Relaxed structures: Y2Ir3Ga

In Y2Ir3Ga, every Y atom was replaced by Sc, La or Lu. Each began in the structure of Y2Ir3Ga, and the atoms and the lattice relaxed within its symmetry.

Sc2Ir3Ga (R-3m), relaxed in PBEsol:
{"group": "R-3m", "cell": {"a": 5.365, "c": 11.688}, "sites": [["Ga", "3a", 0, 0, 0], ["Ir", "9d", 0, 0.5, 0.5], ["Sc", "6c", 0, 0, 0.373]]}

Lu2Ir3Ga (R-3m), relaxed in PBEsol:
{"group": "R-3m", "cell": {"a": 5.447, "c": 11.891}, "sites": [["Ga", "3a", 0, 0, 0], ["Ir", "9d", 0, 0.5, 0.5], ["Lu", "6c", 0, 0, 0.3734]]}

Sc2Ir3Ga (R-3m), held on the lattice of Y2Ir3Ga, relaxed in r2SCAN:
{"group": "R-3m", "cell": {"a": 5.548, "c": 12.049}, "sites": [["Ga", "3a", 0, 0, 0], ["Ir", "9d", 0, 0.5, 0.5], ["Sc", "6c", 0, 0, 0.3705]]}

Sc2Ir3Ga (R-3m), held on the lattice of Y2Ir3Ga, relaxed in PBEsol:
{"group": "R-3m", "cell": {"a": 5.496, "c": 12.04}, "sites": [["Ga", "3a", 0, 0, 0], ["Ir", "9d", 0, 0.5, 0.5], ["Sc", "6c", 0, 0, 0.3714]]}
